Relaxed structures: MgBi2HfO6

Shear strain was applied to MgBi2HfO6 between [11-20] and [0001]. The strain is the decrease of the right angle between them, in hundredths of a radian. Only the atoms relaxed in the strained cells.

MgBi2HfO6 (R3), relaxed in HSE06 (our DFT code):
{"group": "R3", "cell": {"a": 5.735, "c": 14.452}, "sites": [["Bi", "3a", 0, 0, 0.4963], ["Bi", "3a", 0, 0, 0.9942], ["Hf", "3a", 0, 0, 0.7835], ["Mg", "3a", 0, 0, 0.2827], ["O", "9b", 0.0219, 0.5792, 0.0541], ["O", "9b", 0.0292, 0.4372, 0.5537]]}

MgBi2HfO6 (R3), relaxed in PBEsol (our DFT code):
{"group": "R3", "cell": {"a": 5.696, "c": 14.266}, "sites": [["Bi", "3a", 0, 0, 0.0004], ["Bi", "3a", 0, 0, 0.5032], ["Hf", "3a", 0, 0, 0.7828], ["Mg", "3a", 0, 0, 0.2837], ["O", "9b", 0.0199, 0.5905, 0.0515], ["O", "9b", 0.0276, 0.4252, 0.5519]]}

MgBi2HfO6 (R3), relaxed in r2SCAN (our DFT code):
{"group": "R3", "cell": {"a": 5.723, "c": 14.334}, "sites": [["Bi", "3a", 0, 0, 0.0024], ["Bi", "3a", 0, 0, 0.4998], ["Hf", "3a", 0, 0, 0.2172], ["Mg", "3a", 0, 0, 0.7166], ["O", "9b", 0.0989, 0.3613, 0.7805], ["O", "9b", 0.1045, 0.7499, 0.2807]]}

MgBi2HfO6 (R3), relaxed in MS0 (VASP):
{"group": "R3", "cell": {"a": 5.701, "c": 14.353}, "sites": [["Bi", "3a", 0, 0, 0.0015], ["Bi", "3a", 0, 0, 0.4985], ["Hf", "3a", 0, 0, 0.2167], ["Mg", "3a", 0, 0, 0.7159], ["O", "9b", 0.0955, 0.3598, 0.7812], ["O", "9b", 0.1001, 0.7484, 0.2812]]}

MgBi2HfO6 (R3), +1.5% shear strain between [11-20] and [0001], relaxed in HSE06 (our DFT code):
10
Lattice="2.8316 -4.7952 -1.6555 -0.0359 -4.8168 3.3111 -2.9034 -4.8384 -1.6555" pbc="T T T"
O 1.024 -7.997 -2.174
O -0.438 -5.59 -1.55
Bi -0.092 -14.368 -0.008
Hf -0.081 -11.322 0.004
Bi -0.034 -7.172 0.011
Mg -0.022 -4.084 -0.005
O -2.491 -8.029 0.147
O 1.479 -5.595 0.432
O -1.196 -5.613 1.114
O 1.271 -7.976 2.028

MgBi2HfO6 (R3), +1.5% shear strain between [11-20] and [0001], relaxed in PBEsol (our DFT code):
10
Lattice="2.8124 -4.7341 -1.6443 -0.0357 -4.7554 3.2887 -2.8837 -4.7768 -1.6443" pbc="T T T"
O 0.991 -7.87 -2.097
O -0.503 -5.481 -1.551
Hf -0.08 -11.167 0.001
Bi -0.038 -7.178 0.008
Mg -0.025 -4.047 -0.003
O -2.405 -7.902 0.14
O 1.514 -5.491 0.369
O -1.161 -5.499 1.171
Bi -2.908 -9.538 1.638
O 1.225 -7.848 1.968

MgBi2HfO6 (R3), +1.5% shear strain between [11-20] and [0001], relaxed in r2SCAN (our DFT code):
10
Lattice="2.8255 -4.7571 -1.652 -0.0358 -4.7785 3.304 -2.8972 -4.8 -1.652" pbc="T T T"
O 1.014 -7.92 -2.142
O -0.464 -5.52 -1.553
Hf -0.08 -11.221 0.004
Bi -0.033 -7.171 0.013
Mg -0.024 -4.062 -0.004
O -2.46 -7.955 0.142
O 1.492 -5.532 0.408
O -1.183 -5.545 1.134
Bi -2.916 -9.545 1.644
O 1.249 -7.898 2.006

MgBi2HfO6 (R3), +1.5% shear strain between [11-20] and [0001], relaxed in MS0 (VASP):
10
Lattice="2.8147 -4.7626 -1.6457 -0.0357 -4.7841 3.2914 -2.8861 -4.8055 -1.6457" pbc="T T T"
O 1.008 -7.92 -2.118
O -0.478 -5.521 -1.56
Hf -0.08 -11.241 0.003
Bi -0.035 -7.198 0.012
Mg -0.024 -4.076 -0.004
O -2.432 -7.953 0.135
O 1.507 -5.532 0.398
O -1.182 -5.544 1.152
Bi -2.906 -9.568 1.638
O 1.231 -7.899 1.99

MgBi2HfO6 (R3), +3% shear strain between [11-20] and [0001], relaxed in HSE06 (our DFT code):
10
Lattice="2.7957 -4.7735 -1.6555 -0.0718 -4.8168 3.3111 -2.9393 -4.8601 -1.6555" pbc="T T T"
O 0.96 -7.994 -2.176
O -0.487 -5.58 -1.555
Hf -0.162 -11.321 0.008
Bi -0.068 -7.172 0.025
Mg -0.044 -4.082 -0.011
O -2.558 -8.058 0.148
O 1.425 -5.59 0.429
O -1.246 -5.63 1.118
Bi -2.977 -9.595 1.642
O 1.203 -7.95 2.027

MgBi2HfO6 (R3), +3% shear strain between [11-20] and [0001], relaxed in PBEsol (our DFT code):
10
Lattice="2.7767 -4.7127 -1.6443 -0.0713 -4.7554 3.2887 -2.9194 -4.7982 -1.6443" pbc="T T T"
O 0.928 -7.867 -2.097
O -0.546 -5.471 -1.557
Hf -0.159 -11.167 0.002
Bi -0.075 -7.177 0.017
Mg -0.05 -4.046 -0.006
O -2.468 -7.931 0.144
O 1.461 -5.492 0.362
O -1.212 -5.509 1.171
Bi -2.967 -9.558 1.634
O 1.16 -7.822 1.975

MgBi2HfO6 (R3), +3% shear strain between [11-20] and [0001], relaxed in r2SCAN (our DFT code):
10
Lattice="2.7897 -4.7356 -1.652 -0.0717 -4.7785 3.304 -2.933 -4.8215 -1.652" pbc="T T T"
O 0.951 -7.915 -2.143
O -0.513 -5.504 -1.562
Hf -0.16 -11.221 0.007
Bi -0.064 -7.173 0.029
Mg -0.047 -4.061 -0.009
O -2.528 -7.987 0.146
O 1.437 -5.533 0.403
O -1.234 -5.559 1.133
Bi -2.967 -9.568 1.639
O 1.18 -7.869 2.01

MgBi2HfO6 (R3), +3% shear strain between [11-20] and [0001], relaxed in MS0 (VASP):
10
Lattice="2.779 -4.7411 -1.6457 -0.0714 -4.7841 3.2914 -2.9218 -4.827 -1.6457" pbc="T T T"
O 0.946 -7.917 -2.118
O -0.523 -5.511 -1.567
Hf -0.159 -11.241 0.004
Bi -0.071 -7.198 0.022
Mg -0.048 -4.075 -0.008
O -2.498 -7.982 0.138
O 1.452 -5.532 0.393
O -1.233 -5.556 1.153
Bi -2.963 -9.59 1.633
O 1.166 -7.874 1.996

MgBi2HfO6 (R3), +4.5% shear strain between [11-20] and [0001], relaxed in HSE06 (our DFT code):
10
Lattice="2.7598 -4.7519 -1.6555 -0.1077 -4.8168 3.3111 -2.9752 -4.8817 -1.6555" pbc="T T T"
O 0.895 -7.991 -2.177
O -0.543 -5.561 -1.565
Hf -0.244 -11.321 0.013
Bi -0.1 -7.178 0.049
Mg -0.066 -4.079 -0.018
O -2.626 -8.089 0.149
O 1.373 -5.585 0.422
O -1.296 -5.65 1.121
Bi -3.022 -9.621 1.638
O 1.129 -7.917 2.023

MgBi2HfO6 (R3), +4.5% shear strain between [11-20] and [0001], relaxed in PBEsol (our DFT code):
10
Lattice="2.7411 -4.6914 -1.6443 -0.107 -4.7554 3.2887 -2.9551 -4.8195 -1.6443" pbc="T T T"
O 0.866 -7.865 -2.099
O -0.588 -5.463 -1.563
Hf -0.238 -11.167 0.002
Bi -0.113 -7.176 0.025
Mg -0.075 -4.043 -0.009
O -2.534 -7.96 0.148
O 1.407 -5.493 0.357
O -1.264 -5.52 1.171
Bi -3.026 -9.579 1.629
O 1.096 -7.798 1.983

MgBi2HfO6 (R3), +4.5% shear strain between [11-20] and [0001], relaxed in r2SCAN (our DFT code):
10
Lattice="2.7539 -4.7141 -1.652 -0.1075 -4.7785 3.304 -2.9689 -4.8429 -1.652" pbc="T T T"
O 0.887 -7.912 -2.145
O -0.56 -5.487 -1.574
Hf -0.24 -11.221 0.009
Bi -0.096 -7.177 0.048
Mg -0.071 -4.059 -0.014
O -2.599 -8.018 0.149
O 1.383 -5.532 0.397
O -1.285 -5.575 1.13
Bi -3.017 -9.592 1.636
O 1.109 -7.84 2.015

MgBi2HfO6 (R3), +4.5% shear strain between [11-20] and [0001], relaxed in MS0 (VASP):
10
Lattice="2.7433 -4.7196 -1.6457 -0.1071 -4.7841 3.2914 -2.9575 -4.8485 -1.6457" pbc="T T T"
O 0.884 -7.913 -2.121
O -0.565 -5.502 -1.572
Hf -0.238 -11.241 0.005
Bi -0.107 -7.197 0.031
Mg -0.072 -4.071 -0.012
O -2.566 -8.011 0.141
O 1.397 -5.531 0.39
O -1.285 -5.568 1.153
Bi -3.022 -9.611 1.628
O 1.101 -7.85 2.003
